Relaxed crystal structures

La11Rh4Ga9 (Cmmm), relaxed in r2SCAN:
{"group": "Cmmm", "cell": {"a": 14.386, "b": 21.518, "c": 3.858}, "sites": [["La", "2a", 0, 0, 0], ["La", "4g", 0.3104, 0, 0], ["La", "4i", 0, 0.1667, 0], ["La", "4i", 0, 0.3754, 0], ["La", "8p", 0.2409, 0.173, 0], ["Rh", "8q", 0.1624, 0.3957, 0.5], ["Ga", "2c", 0.5, 0, 0.5], ["Ga", "8q", 0.0958, 0.2698, 0.5], ["Ga", "8q", 0.1521, 0.067, 0.5]]}

BaLa2Ru (Pmmn), relaxed in r2SCAN:
{"group": "Pmmn", "origin": 2, "cell": {"a": 4.391, "b": 5.535, "c": 12.764}, "sites": [["Ba", "2a", 0.25, 0.25, 0.1093], ["La", "2a", 0.25, 0.25, 0.4346], ["La", "2a", 0.25, 0.25, 0.7284], ["Ru", "2b", 0.25, 0.75, 0.384]]}

BaLa2Ru (R-3m), relaxed in r2SCAN:
{"group": "R-3m", "cell": {"a": 4.225, "c": 30.907}, "sites": [["Ru", "3a", 0, 0, 0], ["Ba", "3b", 0, 0, 0.5], ["La", "6c", 0, 0, 0.286]]}

La2Ru (R-3m), no spin, relaxed in r2SCAN:
{"group": "R-3m", "cell": {"a": 4.243, "c": 17.999}, "sites": [["Ru", "3a", 0, 0, 0], ["La", "6c", 0, 0, 0.2536]]}

La4Ru (C2/m), relaxed in r2SCAN:
{"group": "C2/m", "cell": {"a": 13.131, "b": 4.257, "c": 6.427, "beta": 105.73}, "sites": [["Ru", "2a", 0, 0, 0], ["La", "4i", 0.6224, 0, 0.9055], ["La", "4i", 0.1309, 0, 0.4233]]}

BaLa2Ru (Pmmn), relaxed in PBEsol:
{"group": "Pmmn", "origin": 2, "cell": {"a": 4.243, "b": 5.517, "c": 12.251}, "sites": [["Ba", "2a", 0.25, 0.25, 0.1043], ["La", "2a", 0.25, 0.25, 0.432], ["La", "2a", 0.25, 0.25, 0.7376], ["Ru", "2b", 0.25, 0.75, 0.3868]]}
